Relaxed point defects in NaAgGeO3 (P212121)

Each is one defect in a periodic cell, named by the atoms that it adds and removes. Nearby atoms may have rearranged, and its site needn't be the most stable one. Unless it was free, the lattice is the bulk crystal's, which may come from another functional.

Ge in place of one Na atom (Ag16Ge17Na15O48, charge +1), loosely relaxed in r2SCAN:
96
Lattice="9.071 7.3718 0 9.071 -7.3718 0 0 7.3718 -10.3295" pbc="T T T"
O 7.702 4.216 -9.815
O 7.633 11.599 -9.814
O 12.144 11.676 -9.799
O 8.05 1.319 -9.66
O 12.156 4.167 -9.72
Ge 11.398 2.606 -9.632
Ge 6.856 2.697 -9.642
O 3.511 8.622 -9.619
O 8.049 8.699 -9.628
O 12.595 8.767 -9.615
Ge 6.838 10.05 -9.618
Ge 11.372 10.109 -9.617
Ag 6.611 6.461 -9.159
Ag 11.153 6.515 -9.163
Ag 15.671 6.463 -9.177
Ag 1.892 6.517 -9.078
O 10.461 2.439 -8.108
O 5.967 2.583 -8.143
O 5.901 9.962 -8.142
O 10.431 9.988 -8.148
Na 4.542 4.504 -7.96
Na 13.633 4.535 -7.954
Na 9.092 4.567 -7.985
Na 9.005 11.837 -7.942
Ge 9.223 0.892 -7.508
Na 4.575 8.175 -7.544
Na 9.063 8.209 -7.545
Na 13.623 8.226 -7.544
O 3.115 6.285 -7.394
O 12.252 6.294 -7.362
O 7.695 6.263 -7.347
O 16.794 6.328 -7.349
Ag 7.246 2.588 -6.433
Ag 2.466 2.774 -6.344
Ag 11.586 2.84 -6.303
Ag 6.984 10.132 -6.318
Ge 11.269 -1.067 -5.911
Ge 6.769 -0.977 -5.869
O 0.982 4.982 -5.889
O 5.562 4.951 -5.866
O 10.121 4.996 -5.89
O 14.649 5.033 -5.873
Ge 6.751 6.327 -5.876
Ge 11.306 6.379 -5.893
O 10.392 0.493 -5.839
O 5.958 0.561 -5.677
O 5.926 7.859 -5.683
O 10.472 7.905 -5.71
O 8.269 3.13 -4.668
O 3.634 3.158 -4.642
O 12.787 3.181 -4.636
O 17.248 3.162 -4.629
O 7.847 -1.286 -4.454
O 12.337 -1.301 -4.493
Ge 4.468 4.682 -4.452
Ge 9.049 4.688 -4.462
O 7.822 6.021 -4.453
O 12.368 6.08 -4.462
Ge 9.006 -2.685 -4.439
Ge 13.581 4.73 -4.442
Ag 9.248 0.937 -4.054
Ag 4.736 0.918 -3.995
Ag 13.824 0.897 -3.99
Ag 9.265 8.269 -4.031
O 9.977 -2.588 -2.99
O 5.362 4.778 -2.955
O 9.969 4.776 -2.981
O 14.507 4.806 -2.964
Na 2.267 2.842 -2.794
Na 6.805 2.863 -2.796
Na 11.373 2.888 -2.775
Na 15.858 2.861 -2.795
Na 6.825 -0.819 -2.368
Na 11.347 -0.823 -2.37
Na 6.762 6.522 -2.373
Na 11.335 6.531 -2.378
O 3.633 1.074 -2.178
O 8.202 1.102 -2.195
O 12.709 1.104 -2.193
O 17.231 1.069 -2.223
Ag 8.884 -2.76 -1.177
Ag 8.848 4.582 -1.176
Ag 13.366 -2.775 -1.101
Ag 13.393 4.635 -1.147
Ge 9.099 -6.384 -0.759
O 10.311 -5.03 -0.707
Ge 4.595 0.983 -0.723
Ge 9.132 1.029 -0.716
Ge 13.64 1.033 -0.714
O 5.758 2.374 -0.707
O 10.318 2.403 -0.716
O 14.854 2.388 -0.727
O 5.429 -0.539 -0.526
O 9.957 -0.504 -0.521
O 14.429 -0.517 -0.508
O 9.908 6.825 -0.509

Ge in place of one Ag atom (Ag15Ge17Na16O48, charge +1), loosely relaxed in r2SCAN:
96
Lattice="9.071 7.3718 0 9.071 -7.3718 0 0 7.3718 -10.3295" pbc="T T T"
O 7.687 4.213 -9.794
O 12.193 4.19 -9.784
O 8.085 8.657 -9.796
O 7.695 11.586 -9.82
O 12.191 11.649 -9.751
Ge 6.905 10.036 -9.657
O 8.036 1.313 -9.625
Ge 11.39 2.646 -9.608
Ge 6.845 2.69 -9.603
O 3.543 8.677 -9.616
O 12.578 8.723 -9.625
Ge 11.396 10.096 -9.605
Ag 6.612 6.451 -9.157
Ag 11.162 6.455 -9.211
Ag 15.667 6.459 -9.165
Ag 2.031 6.518 -9.107
O 5.991 9.914 -8.174
O 10.422 9.982 -8.156
O 10.452 2.533 -8.126
O 5.906 2.63 -8.129
Na 9.094 4.507 -7.963
Na 13.634 4.485 -7.981
Na 4.482 4.585 -7.906
Na 9.066 11.892 -7.941
Na 9.074 0.781 -7.604
Na 9.087 8.176 -7.611
Na 13.588 8.217 -7.588
Na 4.575 8.23 -7.519
O 12.251 6.273 -7.388
O 7.709 6.251 -7.344
O 16.758 6.271 -7.341
O 3.011 6.519 -7.214
Ag 11.562 2.789 -6.361
Ag 6.953 2.703 -6.255
Ag 2.448 2.786 -6.336
Ag 7.052 10.106 -6.344
Ge 6.699 -1.059 -5.9
O 14.623 4.919 -5.879
O 5.56 4.977 -5.862
O 10.123 5.017 -5.891
Ge 6.774 6.335 -5.87
Ge 11.329 6.386 -5.91
O 10.05 -2.309 -5.84
Ge 11.203 -0.926 -5.709
O 5.827 0.454 -5.743
O 5.973 7.875 -5.668
O 10.483 7.905 -5.719
O 10.339 0.55 -5.17
O 12.708 3.136 -4.658
O 8.382 3.113 -4.613
O 17.274 3.134 -4.626
O 3.652 3.159 -4.647
Ge 13.538 4.663 -4.452
O 12.378 6.059 -4.476
Ge 8.992 -2.695 -4.426
O 7.769 -1.337 -4.444
O 12.369 -1.311 -4.401
Ge 8.596 1.057 -4.408
Ge 4.479 4.686 -4.438
Ge 9.126 4.732 -4.429
O 7.825 5.976 -4.436
Ag 4.748 0.912 -4
Ag 13.839 0.899 -3.992
Ag 9.29 8.267 -4.018
O 9.946 -2.577 -2.97
O 14.463 4.732 -2.972
O 5.417 4.776 -2.966
O 10.045 4.79 -2.956
Na 11.376 2.829 -2.804
Na 15.868 2.826 -2.777
Na 2.27 2.855 -2.783
Na 6.814 2.985 -2.711
Na 11.37 -0.836 -2.384
O 8.481 1.115 -2.45
Na 6.782 6.55 -2.365
Na 11.378 6.572 -2.364
Na 6.773 -0.925 -2.341
O 3.67 1.108 -2.187
O 12.727 1.089 -2.192
O 17.261 1.067 -2.199
Ag 8.872 -2.794 -1.155
Ag 13.391 -2.776 -1.141
Ag 8.918 4.644 -1.147
Ag 13.389 4.599 -1.134
Ge 9.237 1.028 -0.826
Ge 9.112 -6.375 -0.716
O 10.32 -5.018 -0.702
Ge 4.607 1.01 -0.715
Ge 13.653 1.02 -0.711
O 5.818 2.365 -0.741
O 10.371 2.426 -0.741
O 14.852 2.383 -0.701
O 9.993 -0.522 -0.597
O 5.432 -0.523 -0.527
O 14.453 -0.524 -0.508
O 9.947 6.842 -0.51

One Na vacancy (Ag32Ge32Na31O96, charge -1), relaxed in r2SCAN:
191
Lattice="0 -14.7436 0 9.071 -7.3718 -10.3295 9.071 -7.3718 10.3295" pbc="T T T"
O 10.476 -19.397 -8.149
O 10.441 -12.145 -8.141
Na 9.125 -10.162 -7.988
Na 9.014 -17.663 -7.916
Na 9.074 -13.921 -7.536
O 7.587 -8.672 -7.378
O 7.689 -15.838 -7.344
Ag 7.069 -19.46 -6.34
Ag 11.526 -19.35 -6.329
Ag 7.026 -11.939 -6.342
Ag 11.534 -11.948 -6.328
O 5.551 -17.119 -5.872
O 10.07 -17.11 -5.861
Ge 6.749 -15.759 -5.873
Ge 11.276 -15.759 -5.873
O 5.511 -9.779 -5.855
O 10.104 -9.666 -5.869
Ge 6.728 -8.417 -5.9
Ge 11.321 -23.056 -5.83
O 5.936 -14.218 -5.688
O 10.475 -14.212 -5.69
O 5.907 -6.882 -5.71
O 10.696 -21.484 -5.438
O 8.24 -11.571 -4.658
O 8.192 -18.96 -4.605
O 12.718 -18.964 -4.609
O 12.758 -11.617 -4.649
Ge 4.485 -17.426 -4.451
Ge 9.026 -10.016 -4.466
O 7.802 -8.68 -4.464
Ge 13.579 -24.827 -4.441
O 12.394 -23.474 -4.421
Ge 9.008 -17.428 -4.434
Ge 13.536 -17.432 -4.432
O 7.813 -16.056 -4.442
O 12.346 -16.059 -4.445
Ge 4.457 -10.067 -4.438
Ag 9.265 -21.201 -3.953
Ag 13.78 -21.205 -4.01
Ag 4.745 -13.834 -4.001
Ag 9.278 -13.834 -4.004
Ag 13.806 -13.848 -3.989
Ag 4.736 -6.478 -4.011
O 14.53 -24.755 -2.973
O 5.41 -17.338 -2.969
O 9.953 -17.336 -2.962
O 14.488 -17.336 -2.966
O 5.431 -9.982 -2.987
O 9.955 -9.953 -2.981
Na 6.784 -19.26 -2.784
Na 11.305 -19.295 -2.801
Na 6.824 -11.891 -2.812
Na 11.34 -11.879 -2.802
Na 15.86 -22.953 -2.375
Na 11.321 -22.927 -2.391
Na 2.264 -15.562 -2.366
Na 6.787 -15.572 -2.373
Na 11.325 -15.578 -2.374
Na 15.874 -15.575 -2.363
Na 2.261 -8.217 -2.361
Na 6.78 -8.207 -2.392
O 8.127 -21.033 -2.152
O 12.707 -21.025 -2.171
O 3.65 -13.65 -2.19
O 8.182 -13.657 -2.189
O 12.694 -13.652 -2.187
O 3.645 -6.285 -2.189
Ag 13.408 -24.903 -1.165
Ag 4.31 -17.506 -1.153
Ag 8.851 -17.526 -1.159
Ag 13.388 -17.524 -1.151
Ag 4.33 -10.159 -1.204
Ag 8.855 -10.144 -1.179
Ge 9.095 -21.113 -0.7
Ge 13.653 -21.109 -0.707
O 10.3 -19.751 -0.7
O 14.854 -19.749 -0.707
Ge 4.583 -13.722 -0.712
Ge 9.121 -13.733 -0.716
Ge 13.647 -13.729 -0.721
O 1.241 -12.368 -0.706
O 5.802 -12.373 -0.723
O 10.316 -12.366 -0.714
O 14.835 -12.365 -0.711
Ge 4.58 -6.363 -0.712
O 1.249 -5.005 -0.711
O 5.77 -4.99 -0.7
O 9.921 -22.645 -0.514
O 14.466 -22.649 -0.522
O 0.886 -15.271 -0.528
O 5.399 -15.261 -0.524
O 9.931 -15.272 -0.522
O 14.458 -15.267 -0.536
O 0.866 -7.905 -0.525
O 5.401 -7.895 -0.527
O 16.716 -25.277 0.523
O 7.66 -17.904 0.535
O 12.191 -17.911 0.541
O 16.758 -17.918 0.504
O 3.155 -10.499 0.474
O 7.676 -10.525 0.521
O 12.196 -10.527 0.525
O 3.119 -3.153 0.535
O 17.082 -28.203 0.683
Ge 15.924 -26.83 0.722
O 8.033 -20.803 0.732
O 12.581 -20.809 0.72
O 17.124 -20.816 0.712
Ge 11.376 -19.45 0.723
Ge 6.836 -19.436 0.727
Ge 15.933 -19.442 0.715
O 3.526 -13.388 0.707
O 8.056 -13.426 0.712
O 12.572 -13.436 0.707
Ge 6.857 -12.06 0.707
Ge 11.384 -12.065 0.714
Ge 2.315 -12.024 0.709
O 3.512 -6.06 0.714
Ge 2.314 -4.693 0.718
Ag 11.124 -23.028 1.17
Ag 15.667 -23.039 1.167
Ag 11.123 -15.655 1.17
Ag 6.586 -15.643 1.169
Ag 15.655 -15.643 1.159
Ag 2.031 -15.547 1.226
Ag 2.049 -8.304 1.174
Ag 6.575 -8.289 1.172
O 14.968 -26.89 2.182
O 5.892 -19.51 2.197
O 10.434 -19.53 2.195
O 14.986 -19.528 2.181
O 5.92 -12.139 2.182
O 10.441 -12.147 2.186
Na 13.616 -24.985 2.375
Na 4.504 -17.565 2.385
Na 9.053 -17.604 2.382
Na 13.634 -17.582 2.369
Na 4.494 -10.245 2.385
Na 9.056 -10.231 2.377
Na 9.061 -21.293 2.801
Na 13.622 -21.287 2.789
Na 4.516 -13.877 2.796
Na 9.073 -13.918 2.792
Na 13.63 -13.922 2.767
Na 4.523 -6.533 2.802
O 12.23 -23.214 2.979
O 3.169 -15.78 3.015
O 7.689 -15.832 2.977
O 12.219 -15.837 2.983
O 3.154 -8.458 2.989
O 7.672 -8.481 2.984
Ag 7.001 -19.344 4.006
Ag 11.534 -19.345 4.006
Ag 7.008 -11.97 4.002
Ag 11.547 -11.973 3.998
Ge 11.287 -23.133 4.449
Ge 6.744 -15.754 4.447
O 10.082 -9.748 4.449
O 5.567 -17.135 4.455
O 10.076 -17.117 4.455
Ge 11.28 -15.757 4.455
O 5.538 -9.763 4.467
Ge 6.732 -8.398 4.456
O 10.465 -21.599 4.636
O 5.931 -14.217 4.635
O 10.465 -14.218 4.642
O 5.924 -6.858 4.643
O 8.203 -18.964 5.691
O 12.697 -18.971 5.719
O 8.203 -11.591 5.695
O 12.733 -11.588 5.695
O 12.353 -23.434 5.876
Ge 9.008 -17.422 5.882
O 7.815 -16.053 5.874
O 12.332 -16.069 5.89
Ge 9.016 -10.052 5.878
O 7.808 -8.697 5.877
Ag 9.289 -21.225 6.337
Ag 9.278 -13.84 6.337
O 9.97 -9.964 7.339
O 9.944 -17.34 7.355
Na 6.804 -11.887 7.548
Na 11.35 -11.885 7.547
Na 6.833 -19.287 7.563
Na 11.315 -19.274 7.562
O 8.202 -21.041 8.14
O 8.178 -13.658 8.146
Ag 8.851 -17.53 9.175
Ag 8.877 -10.136 9.156
Ge 9.119 -21.114 9.638
Ge 9.121 -13.741 9.617
